Relaxed structures from a DFT study of the step SiH2Cl2(g) → SiHCl2* + H* (at the two atoms of one dimer (bare Si and bare Si)) on clean Si0.25Ge0.75(001)-2×1

They can include metastable forms, forms that only their symmetry keeps from distorting, and reference structures, such as a clean host or a free molecule. Many lattices were held, and may come from another functional. Learned potentials proposed many of the starting structures, and made any amorphous part.

A slab (2 Cl, 83 Ge, 34 H and 30 Si atoms), relaxed in r2SCAN+rVV10 with the first 64 atoms held:
149
Lattice="15.8444 0 0 0 15.8444 0 0 0 22" pbc="T T F"
H 1.981 0.81 4.75
H 5.942 0.81 4.75
H 9.903 0.81 4.75
H 13.864 0.81 4.75
H 1.981 3.152 4.75
H 5.942 3.152 4.75
H 9.903 3.152 4.75
H 13.864 3.152 4.75
H 1.981 4.771 4.75
H 5.942 4.809 4.782
H 9.903 4.771 4.75
H 13.864 4.771 4.75
H 1.981 7.113 4.75
H 5.942 7.075 4.782
H 9.903 7.113 4.75
H 13.864 7.113 4.75
H 1.981 8.732 4.75
H 5.942 8.732 4.75
H 9.903 8.732 4.75
H 13.864 8.77 4.782
H 13.864 11.036 4.782
H 1.981 11.074 4.75
H 5.942 11.074 4.75
H 9.903 11.074 4.75
H 1.981 12.731 4.782
H 5.942 12.731 4.782
H 9.903 12.693 4.75
H 13.864 12.693 4.75
H 1.981 14.997 4.782
H 5.942 14.997 4.782
H 9.903 15.035 4.75
H 13.864 15.035 4.75
Ge 1.981 1.981 5.75
Ge 5.942 1.981 5.75
Ge 9.903 1.981 5.75
Ge 13.864 1.981 5.75
Ge 1.981 5.942 5.75
Si 5.942 5.942 5.75
Ge 9.903 5.942 5.75
Ge 13.864 5.942 5.75
Ge 1.981 9.903 5.75
Ge 5.942 9.903 5.75
Ge 9.903 9.903 5.75
Si 13.864 9.903 5.75
Si 1.981 13.864 5.75
Si 5.942 13.864 5.75
Ge 9.903 13.864 5.75
Ge 13.864 13.864 5.75
Ge 0 1.981 7.151
Ge 3.961 1.981 7.151
Si 7.922 1.981 7.151
Ge 11.883 1.981 7.151
Ge 0 5.942 7.151
Si 3.961 5.942 7.151
Ge 7.922 5.942 7.151
Ge 11.883 5.942 7.151
Ge 0 9.903 7.151
Ge 3.961 9.903 7.151
Ge 7.922 9.903 7.151
Si 11.883 9.903 7.151
Ge 0 13.864 7.151
Ge 3.961 13.864 7.151
Si 7.922 13.864 7.151
Ge 11.883 13.864 7.151
Si 7.907 0.003 8.469
Ge 7.848 3.932 8.544
Ge 3.982 3.996 8.543
Ge 11.939 7.945 8.537
Ge 7.881 11.912 8.545
Si 11.905 11.855 8.49
Si 15.824 11.883 8.53
Ge 3.987 0.001 8.573
Ge 11.971 0.002 8.581
Si 15.826 0.004 8.553
Ge 11.894 3.957 8.576
Ge 15.771 3.961 8.562
Ge 0.024 7.922 8.582
Ge 3.993 7.894 8.554
Ge 7.902 7.92 8.567
Ge 3.946 11.881 8.578
Si 1.918 11.855 9.844
Si 1.96 15.832 9.824
Ge 9.888 15.8 9.833
Ge 9.854 3.938 9.885
Ge 1.948 3.984 9.868
Ge 9.933 7.946 9.89
Si 2.021 7.968 9.891
Ge 9.933 11.878 9.854
Ge 13.846 11.895 9.949
Ge 6.008 0.001 10.01
Si 13.934 0.028 10.021
Ge 13.892 7.918 10.042
Ge 13.835 3.921 10.087
Ge 5.913 3.971 10.079
Ge 5.956 7.917 10.063
Ge 5.921 11.896 10.057
Ge 1.976 1.945 11.205
Si 1.98 9.926 11.176
Si 9.875 9.921 11.21
Si 9.876 13.85 11.205
Ge 1.985 13.851 11.181
Ge 9.872 1.932 11.27
Ge 9.865 5.93 11.252
Ge 1.977 5.996 11.263
Ge 13.859 13.892 11.433
Si 13.864 1.926 11.466
Ge 5.907 1.968 11.518
Ge 13.925 5.937 11.524
Ge 5.963 9.911 11.512
Ge 13.883 9.929 11.459
Ge 5.964 13.883 11.523
Ge 5.98 5.952 11.558
Ge 11.763 9.882 12.732
Si 8.075 13.779 12.747
Ge 11.828 1.835 12.809
Si 3.826 1.852 12.773
Ge 0.045 2.091 12.792
Ge 11.816 5.984 12.799
Ge 3.832 9.824 12.762
Ge 0.135 9.97 12.77
Ge 8.08 9.993 12.802
Ge 0.077 13.71 12.807
Si 3.862 14.039 12.757
Ge 11.752 14.033 12.752
Ge 7.963 2.073 12.918
Si 0.111 5.829 12.855
Ge 8.062 5.892 12.903
Ge 3.89 6.08 12.88
Si 0.989 7.868 13.517
Si 8.918 15.832 13.534
Ge 2.972 3.941 13.605
Ge 2.984 11.968 13.569
Ge 10.8 11.955 13.599
Ge 0.984 15.831 13.601
Ge 10.888 3.918 13.678
Si 11.059 7.945 13.964
Si 8.661 7.964 14
Si 8.503 11.947 14.239
Ge 3.388 0.012 14.36
Ge 0.574 3.964 14.411
Ge 3.265 7.983 14.424
Ge 0.609 11.845 14.433
Ge 11.218 15.836 14.421
Ge 8.507 3.973 14.518
H 8.226 8.005 15.428
Si 11.945 7.953 16.104
H 13.423 8.008 16.176
Cl 11.361 6.225 17.056
Cl 11.227 9.581 17.128

A slab (2 Cl, 83 Ge, 34 H and 30 Si atoms), relaxed in rev-vdW-DF2 with the first 64 atoms held:
149
Lattice="15.8444 0 0 0 15.8444 0 0 0 22" pbc="T T F"
H 1.981 0.81 4.75
H 5.942 0.81 4.75
H 9.903 0.81 4.75
H 13.864 0.81 4.75
H 1.981 3.152 4.75
H 5.942 3.152 4.75
H 9.903 3.152 4.75
H 13.864 3.152 4.75
H 1.981 4.771 4.75
H 5.942 4.809 4.782
H 9.903 4.771 4.75
H 13.864 4.771 4.75
H 1.981 7.113 4.75
H 5.942 7.075 4.782
H 9.903 7.113 4.75
H 13.864 7.113 4.75
H 1.981 8.732 4.75
H 5.942 8.732 4.75
H 9.903 8.732 4.75
H 13.864 8.77 4.782
H 13.864 11.036 4.782
H 1.981 11.074 4.75
H 5.942 11.074 4.75
H 9.903 11.074 4.75
H 1.981 12.731 4.782
H 5.942 12.731 4.782
H 9.903 12.693 4.75
H 13.864 12.693 4.75
H 1.981 14.997 4.782
H 5.942 14.997 4.782
H 9.903 15.035 4.75
H 13.864 15.035 4.75
Ge 1.981 1.981 5.75
Ge 5.942 1.981 5.75
Ge 9.903 1.981 5.75
Ge 13.864 1.981 5.75
Ge 1.981 5.942 5.75
Si 5.942 5.942 5.75
Ge 9.903 5.942 5.75
Ge 13.864 5.942 5.75
Ge 1.981 9.903 5.75
Ge 5.942 9.903 5.75
Ge 9.903 9.903 5.75
Si 13.864 9.903 5.75
Si 1.981 13.864 5.75
Si 5.942 13.864 5.75
Ge 9.903 13.864 5.75
Ge 13.864 13.864 5.75
Ge 0 1.981 7.151
Ge 3.961 1.981 7.151
Si 7.922 1.981 7.151
Ge 11.883 1.981 7.151
Ge 0 5.942 7.151
Si 3.961 5.942 7.151
Ge 7.922 5.942 7.151
Ge 11.883 5.942 7.151
Ge 0 9.903 7.151
Ge 3.961 9.903 7.151
Ge 7.922 9.903 7.151
Si 11.883 9.903 7.151
Ge 0 13.864 7.151
Ge 3.961 13.864 7.151
Si 7.922 13.864 7.151
Ge 11.883 13.864 7.151
Si 7.906 0.003 8.478
Si 11.91 11.848 8.504
Ge 3.98 0.001 8.619
Ge 11.973 0.002 8.628
Si 15.825 0.004 8.581
Ge 7.839 3.926 8.583
Ge 3.978 4.002 8.577
Ge 11.884 3.956 8.619
Ge 15.764 3.961 8.608
Ge 0.036 7.921 8.62
Ge 3.987 7.886 8.594
Ge 7.908 7.919 8.609
Ge 11.936 7.95 8.575
Ge 3.94 11.881 8.613
Ge 7.885 11.918 8.582
Si 15.839 11.882 8.56
Si 1.918 11.85 9.911
Ge 9.953 11.868 9.912
Si 1.941 15.828 9.886
Ge 9.867 15.789 9.898
Ge 9.843 3.927 9.972
Ge 1.948 3.984 9.952
Ge 9.936 7.947 9.982
Si 2.022 7.97 9.972
Ge 13.849 11.896 9.98
Si 13.949 0.03 10.072
Ge 5.957 7.916 10.13
Ge 13.898 7.92 10.102
Ge 5.918 11.898 10.12
Ge 6.024 15.842 10.061
Ge 13.824 3.915 10.163
Ge 5.902 3.975 10.152
Ge 1.967 1.927 11.314
Si 1.984 9.93 11.265
Si 9.879 9.93 11.318
Ge 1.981 13.849 11.277
Si 9.869 13.836 11.292
Ge 9.857 1.912 11.398
Ge 9.872 5.921 11.384
Ge 1.986 6.003 11.389
Si 13.864 1.909 11.542
Ge 13.895 9.941 11.537
Ge 13.862 13.89 11.499
Ge 5.899 1.959 11.611
Ge 13.945 5.941 11.62
Ge 5.97 9.913 11.607
Ge 5.97 13.886 11.617
Ge 5.989 5.957 11.67
Si 3.824 1.828 12.896
Ge 11.845 1.804 12.935
Ge 0.019 2.101 12.925
Ge 3.831 9.811 12.883
Ge 11.776 9.897 12.855
Ge 0.146 9.974 12.888
Ge 8.086 10.031 12.94
Ge 0.064 13.677 12.936
Si 8.084 13.768 12.856
Si 3.866 14.071 12.868
Ge 11.753 14.062 12.855
Si 0.109 5.811 12.999
Ge 11.845 5.988 12.952
Ge 3.907 6.11 13.045
Ge 7.933 2.086 13.085
Ge 8.063 5.885 13.072
Ge 2.961 3.937 13.745
Si 0.997 7.853 13.658
Ge 2.97 11.985 13.699
Ge 0.99 15.823 13.75
Si 8.927 15.828 13.664
Ge 10.89 3.905 13.844
Ge 10.771 11.976 13.754
Si 11.061 7.961 14.109
Si 8.657 7.989 14.154
Si 8.438 11.98 14.45
Ge 3.432 0.01 14.559
Ge 0.533 3.959 14.615
Ge 3.277 8.01 14.647
Ge 0.578 11.829 14.636
Ge 11.241 15.824 14.627
Ge 8.481 3.974 14.755
H 8.226 8.042 15.597
Si 12.001 7.998 16.236
H 13.495 8.017 16.284
Cl 11.345 9.687 17.247
Cl 11.392 6.302 17.27

A slab (2 Cl, 83 Ge, 34 H and 30 Si atoms), relaxed in PBEsol with the first 64 atoms held:
149
Lattice="15.8444 0 0 0 15.8444 0 0 0 22" pbc="T T F"
H 1.981 0.81 4.75
H 5.942 0.81 4.75
H 9.903 0.81 4.75
H 13.864 0.81 4.75
H 1.981 3.152 4.75
H 5.942 3.152 4.75
H 9.903 3.152 4.75
H 13.864 3.152 4.75
H 1.981 4.771 4.75
H 5.942 4.809 4.782
H 9.903 4.771 4.75
H 13.864 4.771 4.75
H 1.981 7.113 4.75
H 5.942 7.075 4.782
H 9.903 7.113 4.75
H 13.864 7.113 4.75
H 1.981 8.732 4.75
H 5.942 8.732 4.75
H 9.903 8.732 4.75
H 13.864 8.77 4.782
H 13.864 11.036 4.782
H 1.981 11.074 4.75
H 5.942 11.074 4.75
H 9.903 11.074 4.75
H 1.981 12.731 4.782
H 5.942 12.731 4.782
H 9.903 12.693 4.75
H 13.864 12.693 4.75
H 1.981 14.997 4.782
H 5.942 14.997 4.782
H 9.903 15.035 4.75
H 13.864 15.035 4.75
Ge 1.981 1.981 5.75
Ge 5.942 1.981 5.75
Ge 9.903 1.981 5.75
Ge 13.864 1.981 5.75
Ge 1.981 5.942 5.75
Si 5.942 5.942 5.75
Ge 9.903 5.942 5.75
Ge 13.864 5.942 5.75
Ge 1.981 9.903 5.75
Ge 5.942 9.903 5.75
Ge 9.903 9.903 5.75
Si 13.864 9.903 5.75
Si 1.981 13.864 5.75
Si 5.942 13.864 5.75
Ge 9.903 13.864 5.75
Ge 13.864 13.864 5.75
Ge 0 1.981 7.151
Ge 3.961 1.981 7.151
Si 7.922 1.981 7.151
Ge 11.883 1.981 7.151
Ge 0 5.942 7.151
Si 3.961 5.942 7.151
Ge 7.922 5.942 7.151
Ge 11.883 5.942 7.151
Ge 0 9.903 7.151
Ge 3.961 9.903 7.151
Ge 7.922 9.903 7.151
Si 11.883 9.903 7.151
Ge 0 13.864 7.151
Ge 3.961 13.864 7.151
Si 7.922 13.864 7.151
Ge 11.883 13.864 7.151
Si 7.906 0.003 8.466
Ge 11.943 7.947 8.547
Si 11.906 11.852 8.491
Si 15.825 11.883 8.535
Ge 3.99 0.001 8.587
Ge 11.976 0.001 8.594
Si 15.827 0.004 8.555
Ge 7.841 3.93 8.554
Ge 3.983 3.998 8.551
Ge 11.892 3.956 8.589
Ge 15.764 3.96 8.575
Ge 0.031 7.922 8.594
Ge 3.994 7.891 8.564
Ge 7.906 7.92 8.579
Ge 3.943 11.881 8.587
Ge 7.881 11.914 8.556
Si 1.954 15.83 9.835
Ge 9.881 15.794 9.845
Ge 9.848 3.934 9.909
Ge 1.947 3.985 9.888
Ge 9.937 7.948 9.917
Si 2.025 7.972 9.914
Si 1.915 11.851 9.858
Ge 9.94 11.874 9.871
Ge 6.018 0.001 10.023
Si 13.945 0.029 10.031
Ge 13.844 11.895 9.954
Ge 13.829 3.917 10.112
Ge 5.908 3.972 10.101
Ge 5.958 7.916 10.082
Ge 13.897 7.916 10.06
Ge 5.919 11.899 10.075
Ge 1.973 1.938 11.232
Si 1.98 9.93 11.201
Si 9.878 9.923 11.247
Ge 1.983 13.85 11.2
Si 9.871 13.846 11.229
Ge 9.866 1.921 11.306
Ge 9.871 5.928 11.294
Ge 1.977 6 11.298
Ge 13.862 13.892 11.443
Si 13.866 1.916 11.483
Ge 5.904 1.963 11.542
Ge 5.965 9.912 11.536
Ge 13.888 9.933 11.476
Ge 5.964 13.887 11.548
Ge 13.935 5.935 11.553
Ge 5.982 5.953 11.589
Si 3.823 1.833 12.803
Ge 11.835 1.81 12.837
Ge 0.039 2.099 12.826
Ge 11.827 5.985 12.848
Ge 3.831 9.816 12.79
Ge 11.771 9.882 12.768
Ge 0.138 9.977 12.8
Ge 8.081 10.013 12.84
Ge 0.076 13.685 12.836
Si 8.076 13.768 12.773
Si 3.859 14.068 12.779
Ge 11.755 14.062 12.772
Si 0.114 5.809 12.896
Ge 3.892 6.099 12.923
Ge 7.954 2.081 12.964
Ge 8.063 5.88 12.953
Si 1.013 7.858 13.512
Si 8.944 15.829 13.529
Ge 2.954 3.939 13.611
Ge 2.964 11.981 13.567
Ge 10.777 11.972 13.596
Ge 1.004 15.823 13.607
Ge 10.868 3.903 13.692
Si 11.047 7.948 14.008
Si 8.656 7.972 14.031
Si 8.488 11.96 14.301
Ge 3.397 0.012 14.423
Ge 0.569 3.955 14.472
Ge 3.265 7.995 14.486
Ge 0.609 11.837 14.489
Ge 11.223 15.834 14.484
Ge 8.502 3.968 14.584
H 8.227 8.019 15.476
Si 11.923 7.966 16.162
H 13.416 8.021 16.247
Cl 11.341 6.241 17.135
Cl 11.204 9.598 17.193
